Relaxed surfaces of W3ZrRe4N12 (C2/m)

Miller indices refer to the conventional cell with roughly a = 5.0 Å, b = 8.6 Å, c = 10.4 Å, beta = 90.1°. A slab's termination, or an adsorbate's site, needn't be the most stable one. Unless it was free, the lattice is the bulk crystal's, which may come from another functional.

A (001) slab with N12Re4W2Zr beyond the crystal's formula (N24Re8W5Zr2), relaxed in PBEsol:
39
Lattice="4.9071 0 0 -2.4511 4.2511 0 0 0 33.4908" pbc="T T F"
N 3.268 0.031 7.57
N 0.805 1.394 7.574
N -1.605 2.847 7.57
Re 1.655 0.005 8.738
Re -0.822 1.437 8.738
W 1.635 2.829 8.695
N 3.271 0.014 10.013
N 0.817 1.415 10.014
N -1.622 2.841 10.013
Zr 2.452 4.245 11.329
N 4.084 1.38 12.964
N 1.648 2.852 12.972
N -0.844 4.227 12.964
W 0.824 1.427 14.204
Re 3.285 2.792 14.212
Re 0.778 4.24 14.212
N 4.084 1.371 15.479
N 1.652 2.859 15.484
N -0.852 4.222 15.479
W 0 0 16.745
N 3.308 0.029 18.012
N 0.804 1.392 18.007
N -1.627 2.88 18.012
Re 1.678 0.011 19.279
Re -0.829 1.459 19.279
W 1.632 2.824 19.287
N 3.3 0.024 20.527
N 0.808 1.399 20.519
N -1.628 2.871 20.527
Zr 0.004 0.006 22.161
N 4.078 1.41 23.478
N 1.639 2.837 23.477
N -0.815 4.237 23.478
W 0.821 1.422 24.795
Re 3.278 2.814 24.753
Re 0.801 4.246 24.753
N 4.061 1.404 25.921
N 1.651 2.857 25.917
N -0.812 4.22 25.921

A (001) slab with N10Re4WZr beyond the crystal's formula (N46Re16W10Zr4), relaxed in PBEsol:
76
Lattice="4.9071 0 0 -0.0049 8.5022 0 0 0 33.4908" pbc="T T F"
N 0.843 1.381 7.579
N 3.254 2.87 7.58
N 0.803 4.287 7.579
N 3.268 5.713 7.596
N 3.232 8.456 7.59
Re 1.648 0.034 8.744
W 4.083 1.432 8.711
Re 1.625 2.845 8.734
W 1.607 5.684 8.732
Re 4.094 4.279 8.754
Re 4.024 7.081 8.756
N 3.256 0.013 10.043
N 0.818 1.441 10.026
N 3.262 2.853 10.007
N 0.804 4.262 10.03
N 3.248 5.687 10.046
N 0.791 7.101 9.957
Zr 0.011 8.501 11.322
Zr 2.439 4.252 11.351
N 1.607 0.024 12.964
N 4.1 1.397 12.972
N 1.626 2.87 12.964
N 4.058 4.275 12.962
N 1.641 5.653 12.971
N 4.08 7.124 12.963
Re 3.23 0.011 14.211
Re 0.828 1.458 14.212
W 3.276 2.823 14.203
Re 0.772 4.263 14.211
Re 3.28 5.711 14.21
W 0.819 7.076 14.204
N 1.599 0.029 15.478
N 4.102 1.392 15.484
N 1.627 2.881 15.478
N 4.049 4.281 15.477
N 1.647 5.643 15.483
N 4.078 7.132 15.478
W 0 0 16.745
W 2.451 4.251 16.745
N 0.824 1.371 18.013
N 3.255 2.859 18.008
N 0.853 4.222 18.014
N 3.275 5.621 18.013
N 0.8 7.11 18.007
N 3.303 8.473 18.012
W 4.083 1.426 19.286
Re 1.623 2.791 19.281
Re 4.13 4.24 19.28
W 1.626 5.679 19.288
Re 4.074 7.044 19.279
Re 1.672 8.491 19.28
N 0.822 1.378 20.528
N 3.261 2.849 20.52
N 0.845 4.227 20.529
N 3.276 5.632 20.527
N 0.802 7.106 20.518
N 3.296 8.478 20.527
Zr 2.463 4.251 22.14
Zr 4.891 0.002 22.169
N 1.654 2.815 23.445
N 1.646 8.49 23.448
N 4.111 1.402 23.534
N 4.098 4.24 23.461
N 1.64 5.649 23.483
N 4.084 7.061 23.465
Re 0.878 1.421 24.735
Re 0.808 4.224 24.737
Re 3.254 8.469 24.747
W 3.295 2.818 24.759
Re 3.277 5.657 24.757
W 0.819 7.071 24.78
N 1.67 0.046 25.9
N 1.634 2.789 25.895
N 4.099 4.216 25.912
N 1.648 5.632 25.91
N 4.059 7.121 25.912

A (001) slab with N10Re4W2Zr beyond the crystal's formula (N22Re8W5Zr2), relaxed in PBEsol:
37
Lattice="4.9071 0 0 -2.4511 4.2511 0 0 0 33.4863" pbc="T T F"
N 3.264 2.787 7.586
N 0.784 4.22 7.586
Re 4.024 1.383 8.743
W 1.616 2.798 8.728
Re -0.812 4.177 8.743
N 0.794 1.375 9.939
N 3.247 2.791 10.047
N 0.795 4.207 10.047
Zr 0.004 0.007 11.322
N 4.083 1.378 12.961
N 1.648 2.852 12.971
N -0.845 4.226 12.961
W 0.825 1.427 14.201
Re 3.284 2.792 14.209
Re 0.778 4.239 14.209
N 4.083 1.37 15.476
N 1.651 2.858 15.483
N -0.853 4.222 15.476
W 0 0 16.743
N 3.309 0.029 18.01
N 0.805 1.393 18.003
N -1.627 2.881 18.01
Re 1.678 0.012 19.277
Re -0.828 1.459 19.277
W 1.632 2.824 19.285
N 3.301 0.025 20.525
N 0.808 1.399 20.515
N -1.627 2.873 20.525
Zr 2.452 4.244 22.164
N 1.661 0.044 23.439
N -0.791 1.46 23.439
N 1.662 2.876 23.548
Re 3.269 0.074 24.744
Re -1.568 2.869 24.744
W 0.84 1.453 24.759
N 1.672 0.031 25.9
N -0.808 1.464 25.9
